Relaxed structures: Co3Pt4Cu

In Co3Pt4Cu, every Co atom was replaced by Ni or Ir. Each began in the structure of Co3Pt4Cu, and the atoms and the lattice relaxed within its symmetry.

Co3Pt4Cu (P4/mmm), spin-polarized, relaxed in PBEsol:
{"group": "P4/mmm", "cell": {"a": 2.676, "c": 14.567}, "sites": [["Co", "1a", 0, 0, 0], ["Co", "2g", 0, 0, 0.2511], ["Cu", "1b", 0, 0, 0.5], ["Pt", "2h", 0.5, 0.5, 0.1249], ["Pt", "2h", 0.5, 0.5, 0.3723]]}

Co3Pt4Cu (P4/mmm), spin-polarized, relaxed in r2SCAN+rVV10:
{"group": "P4/mmm", "cell": {"a": 2.688, "c": 14.63}, "sites": [["Co", "1a", 0, 0, 0], ["Co", "2g", 0, 0, 0.2521], ["Cu", "1b", 0, 0, 0.5], ["Pt", "2h", 0.5, 0.5, 0.1252], ["Pt", "2h", 0.5, 0.5, 0.374]]}

Co3Pt4Cu (P4/mmm), spin-polarized, relaxed in HSE06:
{"group": "P4/mmm", "cell": {"a": 2.805, "c": 14.296}, "sites": [["Co", "1a", 0, 0, 0], ["Co", "2g", 0, 0, 0.2526], ["Cu", "1b", 0, 0, 0.5], ["Pt", "2h", 0.5, 0.5, 0.1257], ["Pt", "2h", 0.5, 0.5, 0.3757]]}

Co3Pt4Cu (P4/mmm), spin-polarized, relaxed in HSE03:
{"group": "P4/mmm", "cell": {"a": 2.792, "c": 14.435}, "sites": [["Co", "1a", 0, 0, 0], ["Co", "2g", 0, 0, 0.2527], ["Cu", "1b", 0, 0, 0.5], ["Pt", "2h", 0.5, 0.5, 0.1256], ["Pt", "2h", 0.5, 0.5, 0.3758]]}

Ni3Pt4Cu (P4/mmm), spin-polarized, relaxed in r2SCAN+rVV10:
{"group": "P4/mmm", "cell": {"a": 2.714, "c": 14.184}, "sites": [["Cu", "1b", 0, 0, 0.5], ["Ni", "1a", 0, 0, 0], ["Ni", "2g", 0, 0, 0.2491], ["Pt", "2h", 0.5, 0.5, 0.1247], ["Pt", "2h", 0.5, 0.5, 0.3719]]}

Ni3Pt4Cu (P4/mmm), spin-polarized, relaxed in HSE03:
{"group": "P4/mmm", "cell": {"a": 2.745, "c": 14.441}, "sites": [["Cu", "1b", 0, 0, 0.5], ["Ni", "1a", 0, 0, 0], ["Ni", "2g", 0, 0, 0.25], ["Pt", "2h", 0.5, 0.5, 0.1246], ["Pt", "2h", 0.5, 0.5, 0.3734]]}

Ir3Pt4Cu (P4/mmm), relaxed in PBEsol:
{"group": "P4/mmm", "cell": {"a": 2.74, "c": 15.169}, "sites": [["Cu", "1b", 0, 0, 0.5], ["Ir", "1a", 0, 0, 0], ["Ir", "2g", 0, 0, 0.254], ["Pt", "2h", 0.5, 0.5, 0.1275], ["Pt", "2h", 0.5, 0.5, 0.381]]}

Ir3Pt4Cu (P4/mmm), relaxed in r2SCAN+rVV10:
{"group": "P4/mmm", "cell": {"a": 2.745, "c": 15.159}, "sites": [["Cu", "1b", 0, 0, 0.5], ["Ir", "1a", 0, 0, 0], ["Ir", "2g", 0, 0, 0.2539], ["Pt", "2h", 0.5, 0.5, 0.1275], ["Pt", "2h", 0.5, 0.5, 0.3813]]}

Ir3Pt4Cu (P4/mmm), relaxed in HSE06:
{"group": "P4/mmm", "cell": {"a": 2.757, "c": 15.077}, "sites": [["Cu", "1b", 0, 0, 0.5], ["Ir", "1a", 0, 0, 0], ["Ir", "2g", 0, 0, 0.2517], ["Pt", "2h", 0.5, 0.5, 0.127], ["Pt", "2h", 0.5, 0.5, 0.3783]]}

Ir3Pt4Cu (P4/mmm), relaxed in HSE03:
{"group": "P4/mmm", "cell": {"a": 2.759, "c": 15.094}, "sites": [["Cu", "1b", 0, 0, 0.5], ["Ir", "1a", 0, 0, 0], ["Ir", "2g", 0, 0, 0.2518], ["Pt", "2h", 0.5, 0.5, 0.127], ["Pt", "2h", 0.5, 0.5, 0.3784]]}

Ir3Pt4Cu (P4/mmm), held on the lattice of Co3Pt4Cu, relaxed in r2SCAN:
{"group": "P4/mmm", "cell": {"a": 2.697, "c": 14.701}, "sites": [["Cu", "1b", 0, 0, 0.5], ["Ir", "1a", 0, 0, 0], ["Ir", "2g", 0, 0, 0.2557], ["Pt", "2h", 0.5, 0.5, 0.1284], ["Pt", "2h", 0.5, 0.5, 0.3842]]}

Ir3Pt4Cu (P4/mmm), held on the lattice of Co3Pt4Cu, relaxed in PBEsol:
{"group": "P4/mmm", "cell": {"a": 2.676, "c": 14.567}, "sites": [["Cu", "1b", 0, 0, 0.5], ["Ir", "1a", 0, 0, 0], ["Ir", "2g", 0, 0, 0.2562], ["Pt", "2h", 0.5, 0.5, 0.1286], ["Pt", "2h", 0.5, 0.5, 0.3846]]}

Ir3Pt4Cu (P4/mmm), held on the lattice of Co3Pt4Cu, relaxed in r2SCAN+rVV10:
{"group": "P4/mmm", "cell": {"a": 2.688, "c": 14.628}, "sites": [["Cu", "1b", 0, 0, 0.5], ["Ir", "1a", 0, 0, 0], ["Ir", "2g", 0, 0, 0.2559], ["Pt", "2h", 0.5, 0.5, 0.1285], ["Pt", "2h", 0.5, 0.5, 0.3845]]}

Ir3Pt4Cu (P4/mmm), held on the lattice of Co3Pt4Cu, relaxed in HSE03:
{"group": "P4/mmm", "cell": {"a": 2.791, "c": 14.443}, "sites": [["Cu", "1b", 0, 0, 0.5], ["Ir", "1a", 0, 0, 0], ["Ir", "2g", 0, 0, 0.2537], ["Pt", "2h", 0.5, 0.5, 0.1282], ["Pt", "2h", 0.5, 0.5, 0.3819]]}
